Relaxed structures: Fm-3m Al(111) on P4/mmm TaRu(101)

10 cells of Al(111) on 5 of TaRu(101), with [21-3] along [12-1]; the film is strained by +2.6% and −1.6% in the plane and −0.1% along its normal. The learned potential PET-MAD placed the film on the substrate, for up to three pairs of terminations. DFT then relaxed up to 6 Å on each side of the interface, with the rest of the substrate held and the rest of the film rigid, and the same atoms of each slab alone.

The interface (Al60Ru30Ta30), relaxed in r2SCAN+rVV10:
120
Lattice="-6.0837 4.5458 0 -3.0418 -9.0917 0 0 0 38.4" pbc="T T F"
Ta -6.083 -6.053 6.693
Ta -3.041 -6.053 6.693
Ta -6.083 -1.507 6.693
Ta -3.041 -1.507 6.693
Ta -6.083 3.039 6.693
Ru -7.602 -3.776 6.904
Ru -4.56 -3.776 6.904
Ru -1.518 -3.776 6.904
Ru -4.56 0.77 6.904
Ru -1.518 0.77 6.904
Ta -3.042 -8.327 8.944
Ta -6.084 -3.781 8.944
Ta -3.042 -3.781 8.944
Ta -6.084 0.764 8.944
Ta -3.042 0.764 8.944
Ru -4.565 -6.051 8.957
Ru -7.606 -1.505 8.957
Ru -4.565 -1.505 8.957
Ru -1.523 -1.505 8.957
Ru -4.564 3.041 8.957
Ta -6.084 -6.106 11.223
Ta -3.042 -6.106 11.223
Ru -7.605 -3.833 11.223
Ru -4.563 -3.833 11.223
Ru -1.521 -3.833 11.223
Ta -6.084 -1.561 11.223
Ta -3.042 -1.56 11.223
Ru -4.563 0.712 11.223
Ru -1.521 0.712 11.223
Ta -6.084 2.985 11.223
Ru -4.561 -1.56 13.328
Ru -1.535 -1.491 13.322
Ru -4.554 3.027 13.333
Ta -3.024 -8.473 13.442
Ru -4.55 -6.255 13.45
Ru -7.569 -1.693 13.448
Ta -5.895 -3.929 13.489
Ta -3.202 0.669 13.54
Ta -2.969 -3.88 13.609
Ta -6.162 0.732 13.668
Ru -7.565 -4.031 15.588
Ru -1.512 0.527 15.561
Ta -3.02 -6.461 15.735
Ta -5.883 -2 15.693
Ta -2.78 -2.008 15.713
Ta -6.343 -6.485 15.795
Ru -4.543 -4.335 15.826
Ta -6.09 2.606 15.806
Ru -7.532 0.143 15.935
Ru -4.49 0.152 15.884
Ru -4.538 -6.58 17.798
Ta -9.01 -4.509 17.878
Ta -2.666 0.011 17.904
Ta -6.259 -4.448 17.975
Ta -3.103 -4.378 18.027
Ru -4.491 -2.181 17.97
Ru -7.568 -2.07 17.967
Ta -5.95 0.044 18.062
Ru -4.425 2.094 18.137
Ru -1.395 -2.38 18.226
Al -4.602 -7.247 20.17
Al -7.941 -3.434 20.227
Al -3.061 -2.428 20.178
Al -5.781 -1.802 20.155
Al -7.222 -5.928 20.326
Al -2.211 -5.346 20.336
Al -4.853 -4.491 20.299
Al -1.019 -0.71 20.286
Al -3.947 0.306 20.268
Al -6.41 1.27 20.42
Al -2.955 -6.788 22.52
Al -6.262 -3.127 22.52
Al -4.173 -1.306 22.519
Al -5.631 -5.888 22.561
Al -8.392 -4.937 22.591
Al -3.52 -4.022 22.608
Al -1.447 -2.178 22.611
Al -6.894 -0.391 22.606
Al -2.052 0.509 22.556
Al -4.758 1.449 22.625
Al -3.444 -8.3 24.91
Al -4.052 -5.572 24.91
Al -6.79 -4.663 24.91
Al -1.923 -3.754 24.91
Al -4.661 -2.845 24.91
Al -7.398 -1.936 24.91
Al -2.531 -1.027 24.91
Al -5.269 -0.117 24.91
Al -3.14 1.701 24.91
Al -5.877 2.61 24.91
Al -4.559 -7.088 27.203
Al -2.43 -5.269 27.203
Al -5.168 -4.36 27.203
Al -7.905 -3.451 27.203
Al -3.038 -2.542 27.203
Al -5.776 -1.633 27.203
Al -0.909 -0.724 27.203
Al -3.647 0.186 27.203
Al -6.384 1.095 27.203
Al -4.255 2.913 27.203
Al -2.941 -6.811 29.491
Al -5.678 -5.902 29.491
Al -8.416 -4.992 29.491
Al -3.549 -4.083 29.491
Al -6.287 -3.174 29.491
Al -1.42 -2.265 29.491
Al -4.157 -1.356 29.491
Al -6.895 -0.446 29.491
Al -2.028 0.463 29.491
Al -4.766 1.372 29.491
Al -3.451 -8.342 31.804
Al -4.059 -5.615 31.804
Al -6.797 -4.706 31.804
Al -1.93 -3.796 31.804
Al -4.667 -2.887 31.804
Al -7.405 -1.978 31.804
Al -2.538 -1.069 31.804
Al -5.276 -0.16 31.804
Al -3.146 1.659 31.804
Al -5.884 2.568 31.804

The strained slab of Fm-3m Al(111) alone (Al60), relaxed in r2SCAN+rVV10:
60
Lattice="-6.0837 4.5458 0 -3.0418 -9.0917 0 0 0 25.6" pbc="T T F"
Al -4.501 -7.02 6.986
Al -2.371 -5.202 6.986
Al -5.109 -4.293 6.986
Al -7.847 -3.384 6.986
Al -2.98 -2.474 6.986
Al -5.717 -1.565 6.986
Al -0.851 -0.656 6.986
Al -3.588 0.253 6.986
Al -6.326 1.162 6.986
Al -4.197 2.981 6.986
Al -2.9 -6.734 9.293
Al -5.637 -5.825 9.293
Al -8.375 -4.916 9.293
Al -3.508 -4.007 9.293
Al -6.246 -3.098 9.293
Al -1.379 -2.189 9.293
Al -4.116 -1.279 9.293
Al -6.854 -0.37 9.293
Al -1.987 0.539 9.293
Al -4.725 1.448 9.293
Al -3.405 -8.272 11.653
Al -4.013 -5.545 11.653
Al -6.751 -4.636 11.653
Al -1.884 -3.726 11.653
Al -4.622 -2.817 11.653
Al -7.359 -1.908 11.653
Al -2.493 -0.999 11.653
Al -5.23 -0.09 11.653
Al -3.101 1.729 11.653
Al -5.839 2.638 11.653
Al -4.521 -7.06 13.946
Al -2.391 -5.242 13.946
Al -5.129 -4.332 13.946
Al -7.867 -3.423 13.946
Al -3 -2.514 13.946
Al -5.737 -1.605 13.946
Al -0.87 -0.696 13.946
Al -3.608 0.213 13.946
Al -6.346 1.122 13.946
Al -4.216 2.941 13.946
Al -2.902 -6.783 16.234
Al -5.639 -5.874 16.234
Al -8.377 -4.965 16.234
Al -3.51 -4.056 16.234
Al -6.248 -3.146 16.234
Al -1.381 -2.237 16.234
Al -4.119 -1.328 16.234
Al -6.856 -0.419 16.234
Al -1.989 0.49 16.234
Al -4.727 1.4 16.234
Al -3.412 -8.315 18.547
Al -4.02 -5.587 18.547
Al -6.758 -4.678 18.547
Al -1.891 -3.769 18.547
Al -4.629 -2.86 18.547
Al -7.366 -1.95 18.547
Al -2.499 -1.041 18.547
Al -5.237 -0.132 18.547
Al -3.108 1.686 18.547
Al -5.845 2.596 18.547
